Relaxed structures: P-3m1 Ni2In3(0001) on Fm-3m ScS(100)

5 cells of Ni2In3(0001) on 6 of ScS(100), with [1-100] along [011]; the film is strained by +0.9% and −2.9% in the plane and +0.9% along its normal. The learned potential PET-MAD placed the film on the substrate, for up to three pairs of terminations. DFT then relaxed up to 6 Å on each side of the interface, with the rest of the substrate held and the rest of the film rigid, and the same atoms of each slab alone.

The interface (45 In, 30 Ni, 30 S and 30 Sc atoms), relaxed in r2SCAN+rVV10:
135
Lattice="-7.3609 0 0 -3.6805 -11.0414 0 0 0 40.96" pbc="T T F"
S -9.201 -9.206 6.68
S -5.521 -9.206 6.68
S -9.201 -5.526 6.68
S -5.521 -5.526 6.68
S -5.521 -1.845 6.68
S -1.841 -1.845 6.68
Sc -7.361 -7.366 6.986
Sc -3.681 -7.366 6.986
Sc -7.361 -3.686 6.986
Sc -3.681 -3.686 6.986
Sc -7.361 -0.005 6.986
Sc -3.681 -0.005 6.986
Sc -9.2 -9.205 9.365
Sc -5.52 -9.205 9.365
S -7.362 -7.366 9.447
S -3.682 -7.366 9.447
Sc -9.2 -5.525 9.365
Sc -5.52 -5.525 9.365
S -7.362 -3.685 9.447
S -3.682 -3.685 9.447
Sc -5.52 -1.844 9.365
Sc -1.839 -1.844 9.365
S -3.682 -0.005 9.447
S -0.001 -0.005 9.447
S -9.201 -9.201 11.991
S -5.521 -9.201 11.991
Sc -7.361 -7.361 11.991
Sc -3.68 -7.361 11.991
S -5.521 -5.521 11.991
S -1.84 -5.521 11.991
Sc -7.361 -3.68 11.991
Sc -3.68 -3.68 11.991
S -5.521 -1.84 11.991
S -1.84 -1.84 11.991
Sc -3.68 0 11.991
Sc 0 0 11.991
S -3.685 -11.03 14.623
Sc -9.2 -9.205 14.597
Sc -5.532 -9.204 14.612
S -7.362 -7.362 14.607
S -3.678 -7.353 14.584
Sc -9.192 -5.522 14.598
Sc -5.528 -5.52 14.584
S -7.364 -3.676 14.607
S -3.676 -3.686 14.582
Sc -5.535 -1.834 14.608
Sc -1.842 -1.834 14.6
S -3.685 -0.008 14.62
Sc -3.666 -3.692 17.149
Sc -3.727 -11.033 17.25
S -9.209 -9.23 17.162
S -5.557 -9.102 17.162
Sc -3.669 -7.342 17.153
S -9.148 -5.518 17.184
S -5.554 -5.511 17.156
S -5.553 -1.926 17.158
S -1.848 -1.811 17.169
Sc -3.716 0 17.241
Sc -7.517 -7.425 18.023
Sc -7.51 -3.61 18.022
In -6.424 -10.043 19.965
In -2.772 -7.679 19.965
In -2.769 -3.386 19.963
In -6.434 -1.026 19.972
In -6.367 -5.535 20.061
Ni -7.613 -7.761 20.84
Ni -7.611 -3.311 20.843
Ni -3.977 -9.97 21.111
Ni -3.978 -1.086 21.116
Ni -3.971 -5.528 21.231
In -8.842 -9.898 21.794
In -5.17 -7.762 21.776
In -8.811 -5.526 21.806
In -5.169 -3.288 21.773
In -1.48 -1.152 21.801
Ni -6.351 -9.955 22.639
Ni -2.678 -7.715 22.626
Ni -2.68 -3.327 22.623
Ni -6.347 -1.087 22.642
Ni -6.326 -5.518 22.687
In -3.886 -9.951 23.723
In -7.565 -7.738 23.673
In -7.566 -3.319 23.673
In -3.884 -1.103 23.726
In -3.869 -5.526 23.764
In -6.384 -9.935 25.291
In -2.704 -7.727 25.291
In -6.384 -5.519 25.291
In -2.704 -3.311 25.291
In -6.384 -1.102 25.291
Ni -3.925 -9.936 26.415
Ni -7.606 -7.728 26.415
Ni -3.925 -5.52 26.415
Ni -7.606 -3.311 26.415
Ni -3.925 -1.103 26.415
In -8.815 -9.936 27.169
In -5.135 -7.728 27.169
In -8.815 -5.52 27.169
In -5.135 -3.312 27.169
In -1.454 -1.103 27.169
Ni -6.342 -9.935 27.924
Ni -2.662 -7.727 27.924
Ni -6.342 -5.519 27.924
Ni -2.662 -3.311 27.924
Ni -6.342 -1.102 27.924
In -3.886 -9.936 29.047
In -7.567 -7.728 29.047
In -3.886 -5.519 29.047
In -7.567 -3.311 29.047
In -3.886 -1.103 29.047
In -6.388 -9.936 30.604
In -2.708 -7.728 30.604
In -6.388 -5.519 30.604
In -2.708 -3.311 30.604
In -6.389 -1.103 30.604
Ni -3.924 -9.938 31.649
Ni -7.605 -7.729 31.649
Ni -3.924 -5.521 31.649
Ni -7.605 -3.313 31.649
Ni -3.924 -1.105 31.649
In -8.812 -9.938 32.514
In -5.131 -7.73 32.514
In -8.812 -5.522 32.514
In -5.131 -3.313 32.514
In -1.45 -1.105 32.514
Ni -6.329 -9.936 33.242
Ni -2.648 -7.728 33.242
Ni -6.329 -5.52 33.242
Ni -2.648 -3.311 33.242
Ni -6.329 -1.103 33.242
In -3.888 -9.937 34.336
In -7.569 -7.728 34.336
In -3.888 -5.52 34.336
In -7.569 -3.312 34.336
In -3.888 -1.103 34.336

The strained slab of P-3m1 Ni2In3(0001) alone (45 In and 30 Ni atoms), relaxed in r2SCAN+rVV10:
75
Lattice="-7.3609 0 0 -3.6805 -11.0414 0 0 0 28" pbc="T T F"
In -6.37 -9.943 6.811
In -2.686 -7.732 6.811
In -6.371 -5.524 6.811
In -2.687 -3.318 6.811
In -6.368 -1.106 6.811
Ni -3.925 -9.943 7.887
Ni -7.605 -7.733 7.887
Ni -3.924 -5.525 7.887
Ni -7.605 -3.318 7.887
Ni -3.925 -1.108 7.887
In -8.81 -9.939 8.631
In -5.129 -7.732 8.626
In -8.81 -5.524 8.633
In -5.129 -3.315 8.626
In -1.449 -1.108 8.629
Ni -6.338 -9.94 9.496
Ni -2.658 -7.73 9.497
Ni -6.338 -5.522 9.496
Ni -2.658 -3.314 9.497
Ni -6.339 -1.105 9.496
In -3.875 -9.945 10.54
In -7.554 -7.737 10.54
In -3.875 -5.529 10.54
In -7.554 -3.32 10.54
In -3.874 -1.113 10.54
In -6.38 -9.938 12.125
In -2.699 -7.729 12.125
In -6.38 -5.521 12.125
In -2.699 -3.313 12.125
In -6.38 -1.104 12.125
Ni -3.921 -9.938 13.248
Ni -7.601 -7.73 13.248
Ni -3.921 -5.522 13.248
Ni -7.601 -3.313 13.248
Ni -3.921 -1.105 13.248
In -8.81 -9.939 14.002
In -5.13 -7.73 14.002
In -8.81 -5.522 14.002
In -5.13 -3.314 14.002
In -1.45 -1.105 14.002
Ni -6.338 -9.938 14.757
Ni -2.657 -7.729 14.757
Ni -6.338 -5.521 14.757
Ni -2.657 -3.313 14.757
Ni -6.338 -1.104 14.757
In -3.882 -9.938 15.881
In -7.562 -7.73 15.881
In -3.882 -5.522 15.881
In -7.562 -3.313 15.881
In -3.882 -1.105 15.881
In -6.384 -9.938 17.437
In -2.704 -7.73 17.437
In -6.384 -5.522 17.437
In -2.704 -3.313 17.437
In -6.384 -1.105 17.437
Ni -3.92 -9.94 18.483
Ni -7.6 -7.732 18.483
Ni -3.92 -5.524 18.483
Ni -7.6 -3.315 18.483
Ni -3.92 -1.107 18.483
In -8.807 -9.941 19.347
In -5.126 -7.732 19.347
In -8.807 -5.524 19.347
In -5.126 -3.316 19.347
In -1.446 -1.107 19.347
Ni -6.324 -9.938 20.076
Ni -2.644 -7.73 20.076
Ni -6.324 -5.522 20.076
Ni -2.644 -3.313 20.076
Ni -6.324 -1.105 20.076
In -3.884 -9.939 21.169
In -7.564 -7.731 21.169
In -3.884 -5.522 21.169
In -7.564 -3.314 21.169
In -3.884 -1.106 21.169
